Relaxed point defects in SrBi2O4 (C2/m)

Each is one defect in a periodic cell, named by the atoms that it adds and removes. Nearby atoms may have rearranged, and its site needn't be the most stable one. Unless it was free, the lattice is the bulk crystal's, which may come from another functional.

Y in place of one Sr atom (Bi16O32Sr7Y, charge +1), relaxed in r2SCAN+rVV10:
56
Lattice="0.4813 -8.6559 -5.9718 -0.4813 -8.6559 5.9718 -9.1273 -2.164 -6.1495" pbc="T T T"
Sr -3.909 -8.666 -7.599
Bi -7.095 -15.168 -7.195
Bi -7.088 -10.823 -7.235
Bi -7.097 -6.469 -7.21
O -5.073 -6.482 -7.034
O -5.086 -10.816 -6.937
O -7.243 -8.641 -6.564
O -7.361 -4.314 -6.573
O -7.208 -12.996 -6.546
O -1.393 -10.822 -5.585
O -3.546 -8.642 -5.154
O -7.964 -2.162 -5.239
O -3.542 -12.988 -5.147
O -7.543 -10.813 -5.102
O -7.311 -15.176 -5.026
O -7.303 -6.458 -5.039
Bi -1.528 -8.648 -4.895
Sr -4.668 -6.497 -4.553
Bi -7.788 -17.365 -4.467
Sr -4.666 -15.144 -4.547
Bi -7.774 -12.987 -4.466
Sr -4.711 -10.812 -4.516
Bi -7.787 -8.639 -4.481
Bi -7.798 -4.278 -4.477
O -5.896 -17.721 -3.702
O -5.902 -3.926 -3.712
O -5.962 -12.9 -3.505
O -5.984 -8.729 -3.509
O -3.162 -2.172 -2.702
O -3.116 -15.134 -2.63
O -3.125 -6.488 -2.633
O -3.173 -10.821 -2.514
Bi -1.305 -15.154 -1.674
Bi -1.282 -10.818 -1.698
Bi -1.315 -6.494 -1.678
Bi -1.328 -2.16 -1.687
Sr -4.358 -12.969 -1.626
Sr -4.369 -8.67 -1.623
Sr -4.401 -4.319 -1.63
Bi -7.615 -10.816 -1.281
O -1.702 -17.318 -1.09
O -1.64 -12.976 -1.063
O -1.66 -8.668 -1.069
O -5.552 -6.5 -1.052
O -1.675 -4.324 -1.084
O -5.65 -10.829 -0.691
O -7.795 -8.67 -0.58
O -1.89 -15.136 0.399
O -1.614 -10.819 0.435
O -1.939 -6.504 0.384
O -3.967 -12.802 0.859
O -3.974 -8.845 0.857
Bi -1.94 -12.969 1.085
Bi -1.944 -8.671 1.081
Bi -2.017 -4.341 1.072
Y -5.05 -10.822 1.467

Y in place of one Sr atom (Bi16O32Sr7Y, charge +1), loosely relaxed in HSE06:
56
Lattice="0.4813 -8.6559 -5.9718 -0.4813 -8.6559 5.9718 -9.1273 -2.164 -6.1495" pbc="T T T"
Sr -3.94 -8.668 -7.603
Bi -7.121 -10.825 -7.175
Bi -7.122 -6.475 -7.154
Bi -7.116 -15.167 -7.14
O -5.112 -6.486 -7.008
O -5.128 -10.818 -6.906
O -7.252 -12.999 -6.51
O -7.285 -8.645 -6.522
O -7.387 -4.318 -6.543
O -1.351 -10.819 -5.625
O -3.503 -12.986 -5.178
O -3.508 -8.64 -5.183
O -7.969 -2.164 -5.2
O -7.552 -10.817 -5.062
O -7.314 -15.183 -4.991
O -7.31 -6.458 -5.003
Bi -1.5 -8.648 -4.95
Sr -4.645 -6.503 -4.551
Sr -4.637 -15.139 -4.543
Sr -4.678 -10.812 -4.507
Bi -7.766 -4.271 -4.455
Bi -7.755 -17.375 -4.441
Bi -7.76 -12.991 -4.433
Bi -7.766 -8.642 -4.44
O -5.865 -17.725 -3.726
O -5.873 -3.925 -3.739
O -5.933 -12.904 -3.545
O -5.952 -8.73 -3.539
O -3.196 -2.169 -2.676
O -3.147 -15.135 -2.597
O -3.158 -6.486 -2.603
O -3.203 -10.82 -2.477
Bi -1.321 -15.154 -1.711
Bi -1.314 -10.815 -1.717
Bi -1.333 -6.491 -1.72
Bi -1.35 -2.157 -1.725
Sr -4.39 -12.972 -1.634
Sr -4.395 -8.667 -1.625
Sr -4.431 -4.315 -1.637
Bi -7.639 -10.819 -1.217
O -1.694 -17.315 -1.124
O -1.633 -12.975 -1.097
O -1.648 -8.661 -1.099
O -1.666 -4.32 -1.127
O -5.587 -6.499 -1.025
O -5.679 -10.831 -0.661
O -7.825 -8.671 -0.549
O -1.898 -6.5 0.345
O -1.852 -15.132 0.362
O -1.592 -10.816 0.405
O -3.935 -12.8 0.833
O -3.939 -8.845 0.834
Bi -1.919 -12.966 1.029
Bi -1.92 -8.668 1.029
Bi -1.989 -4.336 1.006
Y -5.03 -10.822 1.469

Y in place of one Sr atom (Bi16O32Sr7Y, atomic moments summing to 0.6 μB), relaxed in HSE06:
56
Lattice="0.4813 -8.6559 -5.9718 -0.4813 -8.6559 5.9718 -9.1273 -2.164 -6.1495" pbc="T T T"
Sr -3.921 -8.67 -7.614
Bi -7.132 -10.826 -7.172
Bi -7.143 -6.482 -7.156
Bi -7.136 -15.16 -7.14
O -5.121 -6.499 -7.019
O -5.128 -10.817 -6.921
O -7.289 -12.997 -6.505
O -7.342 -8.647 -6.518
O -7.422 -4.322 -6.539
O -1.3 -10.819 -5.661
O -3.488 -12.982 -5.191
O -3.5 -8.645 -5.191
O -7.967 -2.166 -5.193
O -7.54 -10.817 -5.052
O -7.318 -15.182 -4.986
Bi -1.478 -8.653 -4.972
O -7.317 -6.463 -4.998
Sr -4.649 -15.118 -4.561
Sr -4.655 -6.519 -4.564
Sr -4.688 -10.813 -4.522
Bi -7.775 -17.371 -4.423
Bi -7.771 -12.991 -4.41
Bi -7.782 -8.645 -4.417
Bi -7.785 -4.279 -4.434
O -5.872 -17.738 -3.725
O -5.875 -3.923 -3.739
O -5.938 -8.725 -3.551
O -5.92 -12.913 -3.549
O -3.205 -2.167 -2.701
O -3.166 -15.129 -2.609
O -3.175 -6.485 -2.613
O -3.223 -10.819 -2.489
Bi -1.318 -15.149 -1.751
Bi -1.306 -10.813 -1.771
Bi -1.327 -6.497 -1.759
Bi -1.33 -2.152 -1.783
Sr -4.388 -12.976 -1.63
Sr -4.393 -8.664 -1.625
Sr -4.414 -4.313 -1.65
O -1.686 -17.313 -1.155
Bi -7.662 -10.82 -1.221
O -1.656 -4.32 -1.161
O -1.634 -12.972 -1.122
O -1.648 -8.664 -1.126
O -5.596 -6.491 -1.041
O -5.686 -10.833 -0.677
O -7.855 -8.671 -0.545
O -1.801 -15.133 0.342
O -1.846 -6.498 0.325
O -1.572 -10.817 0.372
O -3.938 -12.804 0.83
O -3.945 -8.841 0.831
Bi -1.909 -12.965 1.008
Bi -1.911 -8.672 1.011
Bi -1.961 -4.331 0.976
Y -5.041 -10.821 1.453

Zr in place of one Bi atom (Bi15O32Sr8Zr, charge +1), loosely relaxed in r2SCAN+rVV10:
56
Lattice="0.4813 -8.6559 -5.9718 -0.4813 -8.6559 5.9718 -9.1273 -2.164 -6.1495" pbc="T T T"
Sr -3.846 -8.641 -7.628
Bi -7.105 -6.51 -7.483
Bi -7.105 -15.139 -7.186
Bi -7.013 -10.83 -7.237
O -5.108 -6.403 -7.074
O -4.996 -10.817 -6.978
O -7.178 -12.982 -6.566
O -7.19 -8.575 -6.612
O -7.513 -6.143 -5.383
O -1.245 -10.824 -5.322
O -7.593 -2.541 -5.336
O -3.526 -8.652 -5.174
O -7.438 -10.728 -5.079
O -7.568 -15.23 -5.042
O -3.55 -12.98 -5.045
Bi -1.532 -8.641 -4.789
Bi -7.809 -8.594 -4.579
Sr -4.704 -6.469 -4.581
Bi -7.848 -17.387 -4.533
Bi -7.91 -12.956 -4.457
Sr -4.726 -10.799 -4.491
Sr -4.763 -15.147 -4.438
Bi -7.895 -4.364 -4.242
O -6.027 -8.517 -3.57
O -6.053 -17.437 -3.539
O -6.104 -12.996 -3.492
O -5.997 -4.337 -3.484
O -2.741 -2.136 -2.718
O -3.061 -15.205 -2.575
O -3.145 -10.775 -2.568
O -3.155 -6.473 -2.555
O -8.932 -13.013 -1.95
Sr -4.296 -12.974 -1.684
Bi -1.254 -15.172 -1.597
Bi -1.314 -10.779 -1.644
Sr -4.422 -8.651 -1.592
Bi -1.333 -6.477 -1.602
Sr -4.37 -4.394 -1.558
Bi -7.625 -10.83 -1.447
Zr -1.311 -2.175 -1.385
O -1.548 -17.407 -0.961
O -1.6 -12.988 -1.04
O -5.64 -10.949 -1.011
O -1.672 -8.63 -1.01
O -1.634 -4.242 -0.959
O -5.59 -6.51 -0.898
O -7.72 -8.757 -0.596
O -1.919 -10.81 0.406
O -1.804 -15.152 0.465
O -1.853 -6.482 0.471
O -4.009 -12.996 0.801
O -4.066 -8.659 0.875
Bi -2.006 -12.941 1.125
Bi -2.058 -8.682 1.163
Bi -2.018 -4.357 1.204
Sr -5.154 -10.868 1.454

Zr in place of one Bi atom (Bi15O32Sr8Zr, charge -1), loosely relaxed in r2SCAN+rVV10:
56
Lattice="0.4813 -8.6559 -5.9718 -0.4813 -8.6559 5.9718 -9.1273 -2.164 -6.1495" pbc="T T T"
O -6.781 -10.638 -10.625
Sr -3.77 -8.563 -7.734
Bi -6.82 -6.617 -7.628
Bi -6.916 -10.914 -7.312
O -4.858 -10.782 -7.27
Bi -7.212 -15.093 -7.204
O -4.876 -6.44 -7.017
O -7.117 -8.684 -6.744
O -6.771 -13.019 -6.519
O -1.329 -10.806 -5.394
O -3.353 -8.605 -5.321
O -7.287 -6.483 -5.301
O -8.071 -15.02 -5.205
O -7.072 -10.742 -5.151
O -3.629 -12.906 -4.944
Bi -1.386 -8.653 -4.834
Sr -4.565 -10.623 -4.645
Bi -7.634 -8.611 -4.647
Sr -4.636 -6.485 -4.583
Bi -7.736 -4.465 -4.538
Bi -7.991 -17.25 -4.422
Sr -4.687 -15.107 -4.417
Bi -7.896 -12.891 -4.43
O -5.83 -8.576 -3.648
O -5.898 -4.473 -3.519
O -6.285 -16.679 -3.302
O -6.25 -13.375 -3.262
O -2.87 -15.271 -2.65
O -3.122 -10.753 -2.584
O -9.219 -13.25 -2.472
O -3.266 -6.537 -2.488
Sr -4.272 -12.933 -1.666
Bi -1.074 -15.147 -1.624
Bi -1.296 -10.71 -1.634
Sr -4.53 -8.734 -1.507
Bi -1.45 -6.487 -1.544
Sr -4.598 -4.572 -1.452
Zr -1.355 -2.195 -1.495
O -1.562 -12.962 -1.087
O -1.778 -8.623 -0.952
O -1.869 -4.217 -1.016
O -1.209 -17.414 -0.934
Bi -7.676 -11.058 -0.902
O -5.606 -10.966 -0.867
O -5.71 -6.686 -0.789
O -7.929 -8.658 -0.505
O -1.693 -15.154 0.418
O -1.885 -10.803 0.427
O -2.097 -6.451 0.48
O -3.913 -12.997 0.798
O -4.188 -8.721 0.994
Bi -1.888 -12.944 1.092
Bi -2.074 -4.319 1.181
Bi -2.17 -8.731 1.277
Sr -5.141 -11.019 1.591
O -3.159 -10.444 3.114

Zr in place of one Bi atom (Bi15O32Sr8Zr, atomic moments summing to 0.7 μB), loosely relaxed in r2SCAN+rVV10:
56
Lattice="0.4813 -8.6559 -5.9718 -0.4813 -8.6559 5.9718 -9.1273 -2.164 -6.1495" pbc="T T T"
Sr -3.818 -8.605 -7.635
Bi -7.059 -6.627 -7.422
Bi -6.98 -10.901 -7.299
Bi -7.084 -15.054 -7.239
O -4.948 -10.806 -7.083
O -5.069 -6.433 -7
O -7.216 -8.687 -6.655
O -7.011 -12.974 -6.527
O -1.299 -10.829 -5.354
O -7.463 -6.458 -5.287
O -3.506 -8.66 -5.186
O -7.536 -15.137 -5.085
O -3.553 -12.982 -5.081
O -7.332 -10.77 -5.124
O -7.468 -2.162 -5.055
Bi -1.514 -8.649 -4.8
Bi -7.774 -8.655 -4.567
Bi -7.864 -17.28 -4.481
Sr -4.775 -15.12 -4.459
Sr -4.712 -10.808 -4.542
Sr -4.71 -6.497 -4.536
Bi -7.838 -4.387 -4.467
Bi -7.865 -12.939 -4.412
O -5.974 -8.603 -3.57
O -6.064 -17.226 -3.47
O -6.008 -4.398 -3.479
O -6.058 -13.001 -3.44
O -2.759 -2.121 -2.745
O -3.049 -15.178 -2.588
O -3.135 -10.8 -2.573
O -3.12 -6.489 -2.567
O -9.029 -13.113 -2.114
Bi -1.243 -15.145 -1.597
Sr -4.325 -12.954 -1.635
Bi -1.299 -10.79 -1.644
Sr -4.409 -8.677 -1.582
Bi -1.313 -6.489 -1.586
Sr -4.369 -4.419 -1.582
Zr -1.33 -2.192 -1.418
Bi -7.637 -10.75 -1.225
O -1.491 -17.406 -0.965
O -1.619 -12.982 -1.027
O -1.687 -8.64 -1.002
O -1.654 -4.26 -0.97
O -5.625 -10.877 -0.921
O -5.564 -6.541 -0.937
O -7.802 -8.645 -0.608
O -1.892 -10.813 0.422
O -1.84 -15.153 0.452
O -1.868 -6.49 0.477
O -4.026 -12.97 0.85
O -4.075 -8.669 0.905
Bi -2.017 -12.935 1.144
Bi -2.064 -8.693 1.177
Bi -2.027 -4.353 1.196
Sr -5.21 -10.848 1.543

Zr in place of one Bi atom (Bi15O32Sr8Zr, charge +1), loosely relaxed in HSE06:
56
Lattice="0.4813 -8.6559 -5.9718 -0.4813 -8.6559 5.9718 -9.1273 -2.164 -6.1495" pbc="T T T"
Sr -3.864 -8.652 -7.626
Bi -7.144 -6.519 -7.427
Bi -7.041 -10.827 -7.196
Bi -7.135 -15.141 -7.143
O -5.16 -6.404 -7.056
O -5.038 -10.823 -6.958
O -7.235 -12.981 -6.557
O -7.235 -8.575 -6.587
O -1.229 -10.823 -5.317
O -7.527 -6.132 -5.346
O -7.614 -2.554 -5.297
O -3.489 -8.648 -5.192
O -3.51 -12.98 -5.066
O -7.447 -10.729 -5.063
O -7.57 -15.231 -5.022
Bi -1.503 -8.632 -4.827
Sr -4.674 -6.463 -4.587
Bi -7.821 -17.374 -4.501
Sr -4.696 -10.799 -4.496
Bi -7.788 -8.606 -4.548
Sr -4.728 -15.151 -4.448
Bi -7.886 -12.957 -4.445
Bi -7.862 -4.364 -4.196
O -6.017 -17.443 -3.571
O -5.996 -8.52 -3.605
O -6.068 -12.995 -3.543
O -5.963 -4.331 -3.506
O -2.762 -2.134 -2.69
O -3.1 -15.21 -2.535
O -3.191 -10.774 -2.535
O -3.184 -6.468 -2.522
O -8.942 -13.017 -1.928
Sr -4.341 -12.974 -1.679
Bi -1.346 -10.781 -1.683
Bi -1.281 -15.176 -1.62
Sr -4.447 -8.642 -1.596
Bi -1.354 -6.473 -1.626
Sr -4.383 -4.391 -1.555
Bi -7.666 -10.825 -1.39
Zr -1.316 -2.174 -1.376
O -1.599 -12.987 -1.077
O -1.531 -17.402 -0.97
O -5.691 -10.949 -0.994
O -1.654 -8.628 -1.047
O -1.621 -4.245 -0.97
O -5.631 -6.503 -0.888
O -7.765 -8.761 -0.571
O -1.76 -15.144 0.441
O -1.873 -10.808 0.37
O -1.812 -6.488 0.444
O -3.973 -12.998 0.777
O -4.024 -8.657 0.839
Bi -1.976 -12.94 1.069
Bi -2.026 -8.685 1.106
Bi -1.989 -4.364 1.165
Sr -5.113 -10.87 1.441

Zr in place of one Bi atom (Bi15O32Sr8Zr, atomic moments summing to 0.7 μB), loosely relaxed in HSE06:
56
Lattice="0.4813 -8.6559 -5.9718 -0.4813 -8.6559 5.9718 -9.1273 -2.164 -6.1495" pbc="T T T"
Sr -3.843 -8.613 -7.631
Bi -7.104 -6.629 -7.354
Bi -7 -10.895 -7.262
Bi -7.113 -15.064 -7.197
O -4.983 -10.812 -7.063
O -5.125 -6.435 -6.976
O -7.245 -8.683 -6.628
O -7.066 -12.975 -6.528
O -1.277 -10.828 -5.351
O -3.469 -8.656 -5.201
O -7.482 -6.465 -5.237
O -7.54 -15.139 -5.069
O -3.518 -12.983 -5.099
O -7.33 -10.773 -5.112
O -7.487 -2.159 -5.01
Bi -1.485 -8.641 -4.839
Sr -4.745 -15.127 -4.466
Sr -4.684 -10.806 -4.544
Bi -7.75 -8.666 -4.54
Sr -4.681 -6.492 -4.538
Bi -7.837 -17.272 -4.447
Bi -7.841 -12.941 -4.412
Bi -7.807 -4.384 -4.424
O -5.944 -8.606 -3.6
O -6.025 -17.235 -3.506
O -6.027 -13.003 -3.485
O -5.967 -4.395 -3.506
O -2.78 -2.116 -2.73
O -3.09 -15.186 -2.544
O -3.18 -10.799 -2.541
O -3.151 -6.485 -2.532
O -9.047 -13.109 -2.111
Bi -1.331 -10.791 -1.683
Bi -1.272 -15.149 -1.617
Sr -4.369 -12.956 -1.632
Sr -4.432 -8.669 -1.584
Bi -1.335 -6.485 -1.608
Sr -4.386 -4.417 -1.578
Zr -1.338 -2.189 -1.42
Bi -7.674 -10.747 -1.162
O -1.62 -12.98 -1.063
O -1.482 -17.399 -0.975
O -1.671 -8.64 -1.037
O -1.649 -4.261 -0.982
O -5.672 -10.87 -0.906
O -5.603 -6.535 -0.929
O -7.835 -8.654 -0.575
O -1.796 -15.144 0.433
O -1.846 -10.812 0.383
O -1.826 -6.494 0.454
O -3.99 -12.97 0.823
O -4.03 -8.667 0.868
Bi -1.989 -12.93 1.091
Bi -2.03 -8.698 1.123
Bi -2.002 -4.358 1.156
Sr -5.175 -10.846 1.531

Zr in place of one Bi atom (Bi15O32Sr8Zr, charge -1), loosely relaxed in HSE06:
56
Lattice="0.4813 -8.6559 -5.9718 -0.4813 -8.6559 5.9718 -9.1273 -2.164 -6.1495" pbc="T T T"
O -6.779 -10.627 -10.608
Sr -3.777 -8.576 -7.735
Bi -6.83 -6.637 -7.584
Bi -6.928 -10.909 -7.279
Bi -7.238 -15.098 -7.169
O -4.887 -10.791 -7.242
O -4.9 -6.453 -6.991
O -7.129 -8.674 -6.727
O -6.826 -13.009 -6.519
O -1.307 -10.811 -5.394
O -3.323 -8.611 -5.334
O -7.289 -6.48 -5.302
O -8.053 -15.011 -5.182
O -7.068 -10.733 -5.138
O -3.607 -12.907 -4.962
Bi -1.359 -8.651 -4.877
Sr -4.546 -10.619 -4.646
Bi -7.607 -8.605 -4.635
Sr -4.604 -6.483 -4.576
Bi -7.706 -4.47 -4.507
Bi -7.974 -17.238 -4.405
Sr -4.68 -15.111 -4.412
Bi -7.872 -12.898 -4.422
O -5.806 -8.569 -3.674
O -5.86 -4.477 -3.54
O -6.273 -16.685 -3.303
O -6.223 -13.36 -3.286
O -2.901 -15.27 -2.613
O -3.174 -10.753 -2.553
O -9.23 -13.254 -2.466
O -3.291 -6.531 -2.458
Sr -4.303 -12.937 -1.654
Bi -1.335 -10.711 -1.669
Bi -1.097 -15.15 -1.641
Bi -1.475 -6.486 -1.557
Sr -4.565 -8.728 -1.509
Zr -1.364 -2.194 -1.503
Sr -4.625 -4.575 -1.449
O -1.56 -12.958 -1.114
O -1.777 -8.623 -0.973
O -1.876 -4.223 -1.023
Bi -7.69 -11.058 -0.846
O -5.637 -10.966 -0.848
O -5.743 -6.674 -0.776
O -7.951 -8.652 -0.482
O -1.665 -15.147 0.397
O -1.849 -10.798 0.393
O -2.058 -6.46 0.469
O -3.885 -13 0.78
Bi -1.869 -12.94 1.045
O -4.159 -8.723 0.963
Bi -2.063 -4.324 1.143
Bi -2.15 -8.735 1.227
Sr -5.119 -11.028 1.579
O -3.188 -10.459 3.127
O -1.687 -8.753 5.018

As in place of one Bi atom (AsBi15O32Sr8), loosely relaxed in r2SCAN+rVV10:
56
Lattice="0.4813 -8.6559 -5.9718 -0.4813 -8.6559 5.9718 -9.1273 -2.164 -6.1495" pbc="T T T"
Sr -3.912 -8.636 -7.6
Bi -7.115 -15.153 -7.241
Bi -7.106 -10.823 -7.25
Bi -7.117 -6.469 -7.249
O -5.093 -10.823 -6.998
O -5.104 -6.493 -6.981
O -7.312 -12.987 -6.565
O -7.309 -8.655 -6.582
O -7.197 -4.326 -6.546
O -1.556 -10.821 -5.749
O -7.474 -15.149 -5.088
O -3.551 -13.016 -5.142
O -7.458 -10.82 -5.098
O -3.551 -8.628 -5.143
O -7.473 -6.492 -5.095
O -7.46 -2.163 -5.092
Bi -1.537 -8.671 -4.939
Bi -7.824 -17.317 -4.484
Sr -4.749 -15.156 -4.503
Bi -7.838 -12.98 -4.47
Sr -4.733 -10.823 -4.529
Bi -7.818 -8.658 -4.49
Sr -4.745 -6.486 -4.516
Bi -7.814 -4.325 -4.498
O -5.985 -17.326 -3.568
O -6.004 -12.975 -3.539
O -5.993 -8.661 -3.549
O -6.002 -4.324 -3.54
O -3.136 -15.145 -2.592
O -3.109 -10.822 -2.612
O -3.134 -6.495 -2.594
O -3.031 -2.167 -2.449
Bi -1.298 -15.184 -1.689
Bi -1.283 -10.824 -1.671
Bi -1.296 -6.457 -1.691
Sr -4.381 -12.98 -1.621
Sr -4.365 -8.659 -1.63
Sr -4.389 -4.354 -1.626
As -1.547 -2.165 -1.546
Bi -7.573 -10.837 -1.275
O -1.673 -17.38 -1.116
O -1.623 -13.001 -1.059
O -1.615 -8.644 -1.063
O -1.671 -4.264 -1.115
O -5.565 -10.803 -0.97
O -5.586 -6.509 -0.995
O -7.821 -8.661 -0.606
O -1.815 -15.181 0.398
O -1.808 -10.821 0.416
O -1.813 -6.461 0.396
O -3.991 -12.968 0.858
O -3.983 -8.671 0.853
Bi -2.017 -4.316 1.033
Bi -1.974 -12.986 1.092
Bi -1.968 -8.655 1.088
Sr -5.199 -10.816 1.48

As in place of one Bi atom (AsBi15O32Sr8, charge +2), loosely relaxed in r2SCAN+rVV10:
56
Lattice="0.4813 -8.6559 -5.9718 -0.4813 -8.6559 5.9718 -9.1273 -2.164 -6.1495" pbc="T T T"
Sr -3.88 -8.609 -7.651
Bi -6.973 -6.274 -7.578
O -5.203 -10.819 -6.973
O -5.085 -6.54 -6.932
O -7.545 -12.325 -6.697
O -7.563 -9.321 -6.721
O -7.189 -4.342 -6.629
As -6.792 -10.815 -6.425
O -1.607 -10.818 -5.55
O -7.69 -15.006 -5.362
O -7.719 -6.628 -5.382
O -7.494 -2.165 -5.164
O -3.593 -13.052 -5.115
O -3.581 -8.596 -5.123
Bi -1.545 -8.609 -4.876
O -6.835 -10.797 -4.675
Bi -7.829 -17.289 -4.564
Bi -7.841 -4.355 -4.577
Sr -4.735 -15.208 -4.528
Bi -7.978 -13.091 -4.528
Sr -4.281 -10.82 -4.514
Bi -7.976 -8.547 -4.538
Sr -4.707 -6.43 -4.527
O -6.029 -17.191 -3.604
O -6.042 -4.457 -3.621
O -6.387 -13.54 -3.219
O -6.396 -8.085 -3.232
O -3.111 -15.144 -2.616
O -3.099 -6.526 -2.609
O -3.251 -2.153 -2.554
O -3.041 -10.809 -2.513
Bi -1.296 -15.134 -1.669
Bi -1.266 -6.507 -1.669
Sr -4.361 -4.381 -1.684
Sr -4.335 -12.994 -1.626
Bi -1.186 -10.816 -1.631
Sr -4.327 -8.643 -1.629
Bi -7.447 -6.711 -1.595
Bi -1.423 -2.177 -1.633
Bi -7.573 -10.82 -1.354
O -1.663 -12.982 -1.054
O -5.566 -10.823 -1.121
O -1.754 -4.347 -1.055
O -1.682 -17.303 -1.048
O -1.658 -8.664 -1.043
O -5.556 -6.443 -0.967
O -7.639 -8.639 -0.64
O -1.828 -15.141 0.41
O -1.729 -6.501 0.446
O -1.599 -10.829 0.488
O -4.007 -12.924 0.82
O -4 -8.703 0.82
Bi -1.993 -12.994 1.099
Bi -1.992 -8.661 1.104
Bi -2.035 -4.364 1.088
Sr -5.269 -10.82 1.424

As in place of one Bi atom (AsBi15O32Sr8, charge -2), loosely relaxed in r2SCAN+rVV10:
56
Lattice="0.4813 -8.6559 -5.9718 -0.4813 -8.6559 5.9718 -9.1273 -2.164 -6.1495" pbc="T T T"
Sr -4.316 -8.792 -7.447
Bi -7.047 -6.429 -7.26
Bi -7.163 -15.132 -7.181
As -7.225 -11.004 -6.978
O -5.018 -6.35 -6.953
O -5.449 -11.025 -6.825
O -6.783 -8.526 -6.768
O -7.357 -4.232 -6.639
O -7.468 -12.778 -6.331
O -1.298 -10.805 -5.568
O -3.549 -12.91 -5.181
O -7.564 -6.434 -5.178
O -7.466 -15.145 -5.071
O -3.634 -8.752 -5.046
O -7.323 -2.114 -5.017
Bi -1.621 -8.68 -4.869
Bi -7.743 -8.941 -4.821
Sr -4.656 -15.182 -4.552
Sr -4.813 -6.483 -4.532
Bi -7.796 -4.26 -4.499
Bi -7.74 -17.36 -4.415
Sr -4.895 -10.923 -4.368
Bi -7.83 -13.064 -4.187
O -5.84 -17.259 -3.678
O -7.481 -10.963 -3.75
O -5.916 -4.378 -3.669
O -6.055 -8.577 -3.647
O -5.891 -13.242 -3.521
O -2.99 -14.98 -2.724
O -3.117 -6.491 -2.663
O -3.014 -10.848 -2.639
O -3.359 -2.146 -2.484
Bi -1.26 -15.207 -1.659
Sr -4.288 -12.987 -1.655
Bi -1.194 -10.789 -1.665
Sr -4.418 -8.638 -1.746
Bi -1.311 -6.457 -1.699
Bi -1.448 -2.108 -1.713
Sr -4.48 -4.298 -1.644
Bi -7.656 -10.76 -1.382
O -5.602 -10.803 -1.184
O -1.877 -17.298 -1.069
O -1.655 -8.64 -1.126
O -1.698 -4.293 -1.107
O -1.458 -12.999 -1.039
O -5.611 -6.465 -1.037
O -7.78 -8.566 -0.586
O -1.979 -6.467 0.331
O -1.856 -15.158 0.422
O -1.76 -10.807 0.416
O -3.98 -8.71 0.699
O -3.929 -12.934 0.795
Bi -1.989 -8.624 1.018
Bi -1.928 -12.998 1.078
Bi -2.026 -4.316 1.073
Sr -5.221 -10.815 1.346

As in place of one Bi atom (AsBi15O32Sr8, charge -1, atomic moments summing to 0.6 μB), loosely relaxed in r2SCAN+rVV10:
56
Lattice="0.4813 -8.6559 -5.9718 -0.4813 -8.6559 5.9718 -9.1273 -2.164 -6.1495" pbc="T T T"
Sr -4.202 -8.744 -7.48
Bi -7.041 -15.225 -7.326
As -7.105 -11.103 -7.184
Bi -7.116 -6.495 -7.197
O -5.384 -10.976 -6.943
O -5.091 -6.424 -6.937
O -7.348 -4.276 -6.62
O -7.301 -12.835 -6.54
O -6.974 -8.619 -6.488
O -1.353 -10.811 -5.53
O -7.453 -15.128 -5.175
O -3.561 -12.947 -5.185
O -7.597 -6.401 -5.097
O -7.349 -2.1 -5.134
O -3.706 -8.737 -5.018
Bi -1.68 -8.682 -4.822
Bi -7.775 -17.303 -4.499
Sr -4.705 -15.175 -4.528
Bi -7.82 -8.682 -4.544
Sr -4.795 -6.452 -4.504
Bi -7.808 -4.217 -4.476
Bi -7.792 -12.987 -4.394
Sr -4.833 -10.937 -4.443
O -7.346 -10.832 -4.394
O -5.925 -4.352 -3.655
O -5.924 -17.255 -3.629
O -5.939 -13.156 -3.523
O -6.204 -8.301 -3.309
O -3.081 -15.046 -2.658
O -3.062 -6.494 -2.656
O -3.016 -10.878 -2.649
O -3.307 -2.162 -2.5
Bi -1.21 -10.831 -1.655
Sr -4.346 -8.639 -1.702
Bi -1.264 -6.478 -1.661
Sr -4.414 -4.34 -1.659
Bi -1.424 -2.119 -1.667
Bi -1.322 -15.227 -1.631
Sr -4.334 -13.016 -1.637
Bi -7.584 -10.808 -1.372
O -5.555 -10.817 -1.157
O -1.645 -8.658 -1.098
O -1.675 -4.305 -1.067
O -1.93 -17.319 -1.026
O -1.506 -13.023 -1.031
O -5.526 -6.485 -0.995
O -7.778 -8.626 -0.645
O -1.909 -15.173 0.443
O -1.764 -10.827 0.426
O -1.889 -6.483 0.385
O -3.957 -12.943 0.808
O -3.99 -8.697 0.752
Bi -1.99 -8.648 1.05
Bi -1.955 -13.01 1.096
Bi -2.041 -4.319 1.102
Sr -5.216 -10.813 1.384

As in place of one Bi atom (AsBi15O32Sr8, charge +1, atomic moments summing to 0.8 μB), loosely relaxed in r2SCAN+rVV10:
56
Lattice="0.4813 -8.6559 -5.9718 -0.4813 -8.6559 5.9718 -9.1273 -2.164 -6.1495" pbc="T T T"
Sr -3.965 -8.588 -7.602
Bi -7.121 -15.159 -7.253
Bi -7.071 -10.827 -7.274
Bi -7.135 -6.467 -7.267
O -5.049 -10.821 -7.041
O -5.116 -6.458 -6.996
O -7.264 -12.99 -6.579
O -7.282 -8.656 -6.605
O -7.298 -4.322 -6.588
O -1.837 -10.821 -5.593
O -3.562 -13.077 -5.16
O -3.565 -8.566 -5.154
O -7.471 -15.152 -5.101
O -7.409 -10.821 -5.123
O -7.474 -6.488 -5.112
O -7.454 -2.162 -5.105
Bi -1.583 -8.633 -4.831
Sr -4.691 -10.825 -4.567
Bi -7.83 -17.32 -4.491
Sr -4.765 -15.185 -4.518
Bi -7.801 -12.971 -4.488
Bi -7.79 -8.668 -4.511
Sr -4.767 -6.455 -4.526
Bi -7.835 -4.321 -4.517
O -5.984 -17.33 -3.587
O -5.972 -12.978 -3.563
O -5.97 -8.659 -3.571
O -6.016 -4.32 -3.568
O -3.087 -15.184 -2.604
O -3.068 -10.822 -2.632
O -3.078 -6.45 -2.609
O -2.999 -2.167 -2.434
Bi -1.263 -15.171 -1.676
Bi -1.25 -10.825 -1.673
Sr -4.375 -8.674 -1.65
Bi -1.258 -6.473 -1.676
Sr -4.386 -12.972 -1.639
Sr -4.445 -4.397 -1.632
Bi -7.585 -10.83 -1.294
As -1.708 -2.164 -1.304
O -1.578 -13.028 -1.076
O -1.573 -8.617 -1.081
O -1.544 -17.533 -1.023
O -5.573 -10.81 -0.981
O -5.588 -6.541 -1.018
O -1.532 -4.106 -1.02
O -7.872 -8.662 -0.623
O -1.843 -15.221 0.379
O -1.803 -10.821 0.4
O -1.842 -6.42 0.377
O -3.98 -12.954 0.842
O -3.971 -8.686 0.834
Bi -1.971 -12.989 1.08
Bi -1.964 -8.654 1.077
Bi -2.061 -4.354 1.142
Sr -5.222 -10.817 1.462
